Relaxed structures from a DFT study of interstitial F at the threading edge (a-type) dislocation in GaN (P63mc)

They can include metastable forms and reference structures, such as a clean host or a free molecule. Learned potentials proposed many of the starting structures, and made any amorphous part.

The defect in the perfect supercell (FGa336N336, charge +2), relaxed in r2SCAN:
673
Lattice="17.5099 -19.2996 0 20.6935 19.2996 0 0 0 10.3674" pbc="T T T"
Ga 11.133 -11.942 0
Ga 15.917 -9.182 0
Ga 31.83 1.835 -0.001
Ga 17.518 -17.588 0.105
Ga 19.218 -14.648 0.115
Ga 15.783 -14.627 0.199
N 22.298 -14.701 1.944
N 14.311 -11.931 1.946
N 17.509 -11.937 1.947
N 20.7 -11.938 1.945
N 23.879 -11.945 1.95
N 9.547 -9.188 1.949
N 12.727 -9.181 1.95
N 22.288 -9.185 1.948
N 25.47 -9.188 1.948
N 7.958 -6.433 1.948
N 11.14 -6.429 1.948
N 14.325 -6.429 1.949
N 17.51 -6.429 1.949
N 20.694 -6.43 1.948
N 23.878 -6.43 1.948
N 27.061 -6.432 1.947
N 30.244 -6.434 1.947
N 6.368 -3.678 1.948
N 9.55 -3.674 1.948
N 12.734 -3.673 1.948
N 15.918 -3.673 1.948
N 19.102 -3.673 1.948
N 22.286 -3.674 1.948
N 25.469 -3.675 1.947
N 28.652 -3.676 1.948
N 31.835 -3.678 1.948
N 1.596 -0.93 1.943
N 4.778 -0.923 1.949
N 7.96 -0.919 1.948
N 11.143 -0.918 1.948
N 14.327 -0.917 1.948
N 17.51 -0.917 1.948
N 20.694 -0.917 1.947
N 23.877 -0.918 1.947
N 27.06 -0.919 1.948
N 30.243 -0.92 1.949
N 36.609 -0.928 1.944
N 3.192 1.834 1.944
N 6.372 1.839 1.949
N 9.553 1.839 1.948
N 12.736 1.84 1.947
N 15.918 1.839 1.947
N 19.102 1.839 1.947
N 22.285 1.839 1.947
N 25.468 1.838 1.948
N 28.65 1.838 1.949
N 35.012 1.835 1.946
N 7.966 4.598 1.948
N 11.146 4.597 1.947
N 14.327 4.596 1.947
N 17.51 4.596 1.947
N 20.693 4.595 1.947
N 23.875 4.595 1.947
N 27.056 4.596 1.948
N 30.235 4.598 1.949
N 33.408 4.601 1.945
N 9.552 7.354 1.948
N 12.735 7.353 1.947
N 15.918 7.352 1.947
N 19.101 7.351 1.947
N 22.284 7.351 1.947
N 25.467 7.352 1.948
N 28.649 7.354 1.949
N 11.143 10.11 1.947
N 14.326 10.108 1.947
N 17.509 10.108 1.947
N 20.693 10.107 1.947
N 23.876 10.108 1.947
N 27.059 10.109 1.948
N 15.917 12.864 1.947
N 19.101 12.864 1.947
N 22.285 12.863 1.947
N 25.469 12.863 1.947
N 17.509 15.618 1.948
N 20.693 15.62 1.949
N 23.879 15.617 1.947
N 17.513 -17.482 2.042
N 19.125 -14.694 2.049
N 11.137 -11.943 1.953
N 15.915 -9.185 1.953
N 19.103 -9.185 1.951
N 33.426 -0.922 1.95
N 31.832 1.839 1.952
N 15.875 -14.678 2.11
Ga 14.261 -15.644 2.613
Ga 17.507 -15.62 2.642
Ga 20.739 -15.641 2.6
Ga 12.723 -12.859 2.593
Ga 22.292 -12.861 2.589
Ga 15.904 -12.798 2.613
Ga 19.107 -12.82 2.6
Ga 11.137 -10.103 2.59
Ga 14.315 -10.09 2.592
Ga 17.51 -10.091 2.592
Ga 20.7 -10.095 2.589
Ga 23.881 -10.104 2.588
Ga 27.063 -10.107 2.587
Ga 28.653 -7.351 2.586
Ga 9.549 -7.349 2.587
Ga 12.73 -7.342 2.589
Ga 15.917 -7.342 2.59
Ga 19.103 -7.343 2.589
Ga 22.288 -7.344 2.587
Ga 25.47 -7.349 2.587
Ga 4.779 -4.601 2.587
Ga 7.96 -4.596 2.587
Ga 11.142 -4.591 2.587
Ga 14.326 -4.589 2.587
Ga 17.51 -4.589 2.588
Ga 20.694 -4.59 2.587
Ga 23.878 -4.591 2.587
Ga 27.06 -4.594 2.587
Ga 30.243 -4.597 2.587
Ga 3.192 -1.852 2.587
Ga 6.373 -1.843 2.587
Ga 9.553 -1.837 2.587
Ga 12.735 -1.835 2.587
Ga 15.918 -1.834 2.587
Ga 19.102 -1.834 2.587
Ga 22.285 -1.835 2.587
Ga 25.468 -1.837 2.587
Ga 28.65 -1.839 2.587
Ga 31.831 -1.843 2.588
Ga 35.013 -1.85 2.588
Ga 1.629 0.89 2.597
Ga 4.791 0.91 2.588
Ga 7.967 0.917 2.587
Ga 11.146 0.92 2.587
Ga 14.327 0.921 2.587
Ga 17.51 0.921 2.587
Ga 20.693 0.921 2.587
Ga 23.876 0.92 2.587
Ga 27.058 0.919 2.587
Ga 30.237 0.917 2.589
Ga 33.414 0.91 2.591
Ga 36.577 0.894 2.597
Ga 6.383 3.676 2.587
Ga 9.558 3.677 2.587
Ga 12.737 3.678 2.586
Ga 15.919 3.678 2.586
Ga 19.101 3.677 2.586
Ga 22.284 3.677 2.586
Ga 25.465 3.676 2.587
Ga 28.643 3.676 2.588
Ga 31.816 3.677 2.591
Ga 7.964 6.436 2.587
Ga 11.145 6.435 2.587
Ga 14.327 6.434 2.586
Ga 17.51 6.434 2.586
Ga 20.692 6.433 2.586
Ga 23.875 6.433 2.586
Ga 27.057 6.434 2.587
Ga 30.236 6.436 2.589
Ga 12.735 9.191 2.586
Ga 15.918 9.19 2.586
Ga 19.101 9.189 2.586
Ga 22.284 9.189 2.586
Ga 25.467 9.19 2.587
Ga 28.649 9.192 2.587
Ga 14.325 11.946 2.586
Ga 17.509 11.945 2.586
Ga 20.693 11.944 2.586
Ga 23.877 11.944 2.586
Ga 27.06 11.946 2.587
Ga 15.915 14.699 2.587
Ga 19.1 14.698 2.587
Ga 22.286 14.698 2.587
Ga 20.694 17.453 2.588
N 14.268 -15.646 4.539
N 20.739 -15.641 4.536
N 12.732 -12.865 4.548
N 22.286 -12.865 4.544
N 15.909 -12.804 4.54
N 19.106 -12.821 4.538
N 11.14 -10.106 4.542
N 14.319 -10.094 4.545
N 17.51 -10.099 4.546
N 20.698 -10.097 4.542
N 23.878 -10.106 4.541
N 27.061 -10.108 4.54
N 9.551 -7.351 4.54
N 25.469 -7.35 4.54
N 28.652 -7.352 4.539
N 12.732 -7.344 4.541
N 15.917 -7.345 4.542
N 19.102 -7.346 4.542
N 22.287 -7.346 4.54
N 4.779 -4.601 4.539
N 7.961 -4.596 4.54
N 11.143 -4.592 4.54
N 14.326 -4.591 4.54
N 17.51 -4.591 4.54
N 20.694 -4.591 4.54
N 23.877 -4.592 4.54
N 27.06 -4.595 4.539
N 30.243 -4.597 4.539
N 3.192 -1.85 4.54
N 6.372 -1.841 4.54
N 9.553 -1.838 4.539
N 12.735 -1.836 4.54
N 15.918 -1.835 4.54
N 19.102 -1.835 4.54
N 22.285 -1.836 4.539
N 25.468 -1.837 4.539
N 28.651 -1.839 4.54
N 31.833 -1.841 4.541
N 35.013 -1.848 4.541
N 1.629 0.889 4.535
N 4.785 0.914 4.542
N 7.964 0.918 4.54
N 11.145 0.92 4.539
N 14.327 0.921 4.539
N 17.51 0.921 4.539
N 20.693 0.92 4.539
N 23.876 0.92 4.539
N 27.059 0.918 4.54
N 30.24 0.917 4.541
N 33.421 0.914 4.545
N 36.577 0.893 4.536
N 6.381 3.675 4.541
N 9.557 3.676 4.539
N 12.737 3.677 4.539
N 15.919 3.677 4.539
N 19.101 3.677 4.539
N 22.284 3.676 4.539
N 25.466 3.676 4.54
N 28.645 3.675 4.541
N 31.82 3.675 4.544
N 7.961 6.434 4.54
N 11.143 6.434 4.539
N 14.326 6.433 4.539
N 17.509 6.433 4.539
N 20.693 6.433 4.539
N 23.876 6.433 4.539
N 27.059 6.433 4.54
N 30.241 6.434 4.542
N 12.734 9.19 4.539
N 15.917 9.189 4.539
N 19.101 9.189 4.539
N 22.285 9.189 4.539
N 25.468 9.189 4.539
N 28.651 9.191 4.54
N 14.325 11.945 4.539
N 17.509 11.945 4.539
N 20.693 11.945 4.539
N 23.877 11.945 4.539
N 27.062 11.945 4.539
N 15.915 14.7 4.539
N 19.101 14.701 4.54
N 22.286 14.701 4.54
N 20.694 17.459 4.543
N 17.513 -15.625 4.629
Ga 17.512 -17.569 5.09
Ga 19.197 -14.652 5.088
Ga 15.818 -14.646 5.054
Ga 22.317 -14.7 5.189
Ga 11.133 -11.942 5.181
Ga 14.305 -11.919 5.198
Ga 17.509 -11.924 5.2
Ga 20.711 -11.923 5.19
Ga 23.885 -11.942 5.179
Ga 9.547 -9.187 5.18
Ga 12.725 -9.177 5.183
Ga 15.915 -9.178 5.182
Ga 19.104 -9.178 5.182
Ga 22.292 -9.179 5.181
Ga 25.472 -9.187 5.179
Ga 7.958 -6.434 5.179
Ga 11.14 -6.428 5.18
Ga 14.325 -6.426 5.18
Ga 17.51 -6.426 5.18
Ga 20.695 -6.427 5.18
Ga 23.879 -6.428 5.179
Ga 27.061 -6.432 5.178
Ga 30.243 -6.435 5.178
Ga 6.37 -3.681 5.179
Ga 9.552 -3.675 5.179
Ga 12.735 -3.673 5.179
Ga 15.918 -3.672 5.179
Ga 19.102 -3.672 5.179
Ga 22.286 -3.673 5.179
Ga 25.469 -3.675 5.178
Ga 28.651 -3.677 5.179
Ga 31.833 -3.681 5.179
Ga 1.604 -0.949 5.187
Ga 4.784 -0.928 5.179
Ga 7.964 -0.921 5.179
Ga 11.145 -0.918 5.178
Ga 14.327 -0.917 5.178
Ga 17.51 -0.917 5.178
Ga 20.694 -0.918 5.178
Ga 23.876 -0.918 5.178
Ga 27.059 -0.92 5.179
Ga 30.24 -0.922 5.18
Ga 33.42 -0.927 5.181
Ga 36.601 -0.947 5.188
Ga 3.204 1.826 5.191
Ga 6.379 1.835 5.179
Ga 9.557 1.838 5.179
Ga 12.737 1.839 5.178
Ga 15.919 1.839 5.178
Ga 19.102 1.838 5.178
Ga 22.285 1.838 5.178
Ga 25.467 1.838 5.179
Ga 28.647 1.837 5.18
Ga 31.826 1.835 5.182
Ga 35.001 1.828 5.198
Ga 7.972 4.597 5.179
Ga 11.148 4.596 5.178
Ga 14.328 4.595 5.178
Ga 17.51 4.595 5.178
Ga 20.693 4.594 5.178
Ga 23.875 4.594 5.178
Ga 27.054 4.595 5.179
Ga 30.229 4.597 5.182
Ga 33.393 4.6 5.197
Ga 9.554 7.355 5.179
Ga 12.736 7.352 5.178
Ga 15.918 7.351 5.178
Ga 19.101 7.351 5.178
Ga 22.284 7.351 5.178
Ga 25.466 7.351 5.179
Ga 28.647 7.354 5.18
Ga 11.143 10.11 5.178
Ga 14.326 10.107 5.178
Ga 17.509 10.106 5.178
Ga 20.693 10.106 5.178
Ga 23.876 10.106 5.178
Ga 27.059 10.108 5.179
Ga 15.916 12.861 5.178
Ga 19.101 12.86 5.178
Ga 22.285 12.86 5.178
Ga 25.47 12.861 5.178
Ga 17.505 15.611 5.18
Ga 20.693 15.613 5.178
Ga 23.882 15.61 5.179
Ga 17.512 -15.625 7.026
N 15.848 -14.664 6.981
N 19.154 -14.682 7.048
N 17.516 -17.517 7.053
N 22.291 -14.704 7.14
N 11.138 -11.944 7.134
N 14.322 -11.941 7.149
N 20.693 -11.946 7.142
N 23.879 -11.945 7.132
N 9.548 -9.188 7.133
N 12.731 -9.185 7.135
N 15.918 -9.188 7.135
N 19.1 -9.19 7.135
N 22.286 -9.188 7.133
N 25.469 -9.188 7.132
N 7.958 -6.433 7.132
N 11.141 -6.43 7.132
N 14.326 -6.431 7.133
N 17.51 -6.43 7.133
N 20.693 -6.431 7.133
N 23.878 -6.431 7.132
N 27.061 -6.432 7.131
N 30.244 -6.433 7.131
N 6.367 -3.677 7.132
N 9.55 -3.675 7.132
N 12.734 -3.674 7.132
N 15.918 -3.674 7.132
N 19.102 -3.674 7.132
N 22.285 -3.674 7.132
N 25.469 -3.675 7.131
N 28.653 -3.676 7.131
N 31.836 -3.676 7.132
N 1.595 -0.924 7.139
N 4.777 -0.921 7.132
N 7.96 -0.919 7.132
N 11.143 -0.918 7.131
N 14.327 -0.917 7.131
N 17.51 -0.917 7.131
N 20.694 -0.918 7.131
N 23.877 -0.918 7.131
N 27.061 -0.919 7.132
N 30.244 -0.919 7.133
N 33.428 -0.917 7.134
N 36.611 -0.92 7.14
N 3.184 1.838 7.143
N 6.369 1.838 7.132
N 9.552 1.839 7.132
N 12.735 1.839 7.131
N 15.918 1.839 7.131
N 19.102 1.839 7.131
N 22.285 1.839 7.131
N 25.469 1.838 7.132
N 28.652 1.838 7.133
N 31.836 1.838 7.135
N 7.963 4.597 7.132
N 11.145 4.597 7.131
N 14.327 4.596 7.131
N 17.51 4.595 7.131
N 20.693 4.595 7.131
N 23.876 4.595 7.131
N 27.058 4.596 7.132
N 30.24 4.596 7.135
N 33.422 4.597 7.149
N 9.552 7.354 7.132
N 12.735 7.353 7.131
N 15.918 7.352 7.131
N 19.101 7.351 7.131
N 22.284 7.351 7.131
N 25.467 7.352 7.131
N 28.65 7.353 7.133
N 11.143 10.11 7.131
N 14.326 10.109 7.131
N 17.509 10.108 7.131
N 20.693 10.108 7.131
N 23.876 10.108 7.131
N 27.059 10.109 7.132
N 15.918 12.865 7.131
N 19.101 12.864 7.131
N 22.285 12.864 7.131
N 25.469 12.864 7.131
N 17.509 15.621 7.132
N 20.693 15.62 7.131
N 23.878 15.619 7.132
N 17.506 -11.955 7.153
N 35.025 1.845 7.151
Ga 14.335 -15.609 7.767
Ga 20.699 -15.624 7.767
Ga 12.724 -12.859 7.777
Ga 15.909 -12.88 7.768
Ga 19.102 -12.871 7.77
Ga 22.292 -12.862 7.773
Ga 11.138 -10.104 7.773
Ga 14.322 -10.097 7.775
Ga 17.508 -10.102 7.777
Ga 20.695 -10.1 7.773
Ga 23.88 -10.105 7.771
Ga 27.062 -10.107 7.77
Ga 28.653 -7.351 7.77
Ga 9.549 -7.35 7.771
Ga 12.732 -7.345 7.772
Ga 15.918 -7.346 7.773
Ga 19.101 -7.346 7.772
Ga 22.286 -7.347 7.771
Ga 25.47 -7.349 7.771
Ga 4.778 -4.6 7.77
Ga 7.96 -4.596 7.771
Ga 11.142 -4.592 7.771
Ga 14.326 -4.591 7.771
Ga 17.51 -4.59 7.771
Ga 20.694 -4.591 7.771
Ga 23.877 -4.592 7.771
Ga 27.061 -4.594 7.77
Ga 30.243 -4.596 7.77
Ga 3.191 -1.847 7.771
Ga 6.372 -1.841 7.771
Ga 9.553 -1.838 7.771
Ga 12.736 -1.836 7.771
Ga 15.918 -1.835 7.771
Ga 19.102 -1.835 7.771
Ga 22.285 -1.836 7.77
Ga 25.468 -1.837 7.77
Ga 28.651 -1.839 7.771
Ga 31.833 -1.84 7.771
Ga 35.014 -1.844 7.771
Ga 1.596 0.914 7.767
Ga 4.786 0.913 7.773
Ga 7.965 0.918 7.771
Ga 11.145 0.92 7.77
Ga 14.327 0.921 7.77
Ga 17.51 0.921 7.77
Ga 20.693 0.921 7.77
Ga 23.876 0.92 7.77
Ga 27.059 0.919 7.771
Ga 30.241 0.917 7.772
Ga 33.422 0.918 7.776
Ga 36.615 0.919 7.769
Ga 6.379 3.674 7.771
Ga 9.557 3.677 7.771
Ga 12.737 3.678 7.77
Ga 15.919 3.678 7.77
Ga 19.101 3.677 7.77
Ga 22.284 3.677 7.77
Ga 25.466 3.676 7.771
Ga 28.647 3.676 7.772
Ga 31.825 3.674 7.775
Ga 7.963 6.436 7.771
Ga 11.145 6.435 7.77
Ga 14.327 6.434 7.77
Ga 17.509 6.434 7.77
Ga 20.693 6.433 7.77
Ga 23.875 6.433 7.77
Ga 27.057 6.434 7.771
Ga 30.238 6.435 7.773
Ga 12.735 9.191 7.77
Ga 15.918 9.19 7.77
Ga 19.101 9.189 7.77
Ga 22.284 9.189 7.77
Ga 25.467 9.19 7.77
Ga 28.65 9.192 7.771
Ga 14.325 11.946 7.77
Ga 17.509 11.945 7.77
Ga 20.693 11.944 7.77
Ga 23.877 11.945 7.77
Ga 27.06 11.946 7.77
Ga 15.916 14.701 7.77
Ga 19.101 14.7 7.77
Ga 22.286 14.699 7.77
Ga 20.694 17.453 7.771
F 17.121 -15.356 8.881
N 14.343 -15.607 9.742
N 20.695 -15.62 9.729
N 12.729 -12.863 9.729
N 15.91 -12.887 9.744
N 19.101 -12.882 9.732
N 22.288 -12.865 9.726
N 11.141 -10.107 9.726
N 14.325 -10.099 9.727
N 17.508 -10.113 9.729
N 20.692 -10.104 9.725
N 23.877 -10.107 9.724
N 27.06 -10.108 9.723
N 9.551 -7.351 9.724
N 19.1 -7.351 9.725
N 25.468 -7.351 9.723
N 28.652 -7.352 9.723
N 12.734 -7.347 9.725
N 15.919 -7.35 9.726
N 22.285 -7.349 9.724
N 4.778 -4.599 9.723
N 7.96 -4.595 9.723
N 11.143 -4.593 9.723
N 14.327 -4.592 9.724
N 17.51 -4.592 9.724
N 20.693 -4.593 9.724
N 23.877 -4.593 9.723
N 27.06 -4.595 9.723
N 30.244 -4.595 9.723
N 3.192 -1.845 9.723
N 6.37 -1.839 9.723
N 9.553 -1.838 9.723
N 12.736 -1.836 9.723
N 15.918 -1.836 9.723
N 19.102 -1.836 9.723
N 22.285 -1.837 9.723
N 25.469 -1.837 9.723
N 28.652 -1.838 9.723
N 31.836 -1.838 9.725
N 35.016 -1.84 9.724
N 1.591 0.915 9.727
N 4.778 0.918 9.725
N 7.962 0.918 9.723
N 11.144 0.92 9.723
N 14.327 0.92 9.723
N 17.51 0.92 9.723
N 20.693 0.92 9.723
N 23.877 0.919 9.723
N 27.06 0.919 9.724
N 30.244 0.918 9.725
N 33.431 0.922 9.727
N 36.624 0.926 9.73
N 6.376 3.673 9.723
N 9.555 3.676 9.723
N 12.736 3.677 9.723
N 15.918 3.677 9.723
N 19.101 3.676 9.723
N 22.284 3.676 9.723
N 25.467 3.675 9.723
N 28.649 3.675 9.724
N 31.829 3.672 9.726
N 7.96 6.434 9.724
N 11.143 6.434 9.723
N 14.326 6.433 9.723
N 17.509 6.433 9.723
N 20.693 6.433 9.723
N 23.876 6.433 9.723
N 27.059 6.433 9.724
N 30.242 6.434 9.726
N 12.734 9.19 9.723
N 15.917 9.19 9.723
N 19.101 9.189 9.723
N 22.285 9.189 9.723
N 25.468 9.189 9.723
N 28.652 9.19 9.724
N 14.325 11.946 9.723
N 17.509 11.946 9.723
N 20.693 11.945 9.723
N 23.877 11.945 9.723
N 27.061 11.946 9.723
N 15.917 14.703 9.723
N 19.101 14.703 9.723
N 22.286 14.702 9.723
N 20.694 17.458 9.725
N 17.531 -15.634 10.311
Ga 22.312 -14.701 10.359
Ga 14.309 -11.926 10.361
Ga 17.506 -11.945 10.364
Ga 20.706 -11.932 10.36
Ga 23.884 -11.942 10.364
Ga 9.547 -9.188 10.364
Ga 12.728 -9.181 10.365
Ga 19.101 -9.184 10.366
Ga 22.289 -9.183 10.363
Ga 25.471 -9.187 10.362
Ga 7.959 -6.434 10.362
Ga 11.141 -6.429 10.363
Ga 14.326 -6.428 10.364
Ga 17.51 -6.428 10.364
Ga 20.694 -6.429 10.363
Ga 23.878 -6.43 10.362
Ga 27.061 -6.432 10.362
Ga 30.244 -6.434 10.362
Ga 6.37 -3.679 10.362
Ga 9.552 -3.676 10.362
Ga 12.735 -3.674 10.362
Ga 15.918 -3.673 10.363
Ga 19.102 -3.673 10.362
Ga 22.285 -3.674 10.362
Ga 25.469 -3.675 10.362
Ga 28.651 -3.677 10.362
Ga 31.834 -3.679 10.362
Ga 1.603 -0.945 10.358
Ga 4.782 -0.925 10.364
Ga 7.963 -0.921 10.362
Ga 11.145 -0.919 10.362
Ga 14.327 -0.918 10.362
Ga 17.51 -0.917 10.362
Ga 20.694 -0.918 10.362
Ga 23.877 -0.919 10.362
Ga 27.059 -0.92 10.362
Ga 30.241 -0.921 10.363
Ga 33.424 -0.922 10.365
Ga 36.605 -0.939 10.359
Ga 3.194 1.832 10.362
Ga 6.376 1.835 10.364
Ga 9.555 1.838 10.362
Ga 12.736 1.839 10.362
Ga 15.919 1.839 10.362
Ga 19.102 1.838 10.362
Ga 22.285 1.838 10.362
Ga 25.467 1.837 10.362
Ga 28.649 1.837 10.363
Ga 35.016 1.84 10.363
Ga 7.97 4.597 10.363
Ga 11.147 4.596 10.362
Ga 14.328 4.595 10.362
Ga 17.51 4.595 10.362
Ga 20.693 4.594 10.362
Ga 23.875 4.594 10.362
Ga 27.056 4.595 10.363
Ga 30.234 4.596 10.364
Ga 33.402 4.6 10.36
Ga 9.554 7.354 10.362
Ga 12.735 7.353 10.362
Ga 15.918 7.351 10.362
Ga 19.101 7.351 10.362
Ga 22.284 7.351 10.362
Ga 25.467 7.351 10.362
Ga 28.648 7.353 10.363
Ga 11.143 10.11 10.362
Ga 14.326 10.108 10.362
Ga 17.509 10.107 10.362
Ga 20.693 10.106 10.362
Ga 23.876 10.107 10.362
Ga 27.059 10.108 10.362
Ga 15.917 12.863 10.362
Ga 19.101 12.861 10.362
Ga 22.285 12.861 10.362
Ga 25.47 12.862 10.362
Ga 17.507 15.616 10.362
Ga 20.693 15.613 10.363
Ga 23.881 15.613 10.362
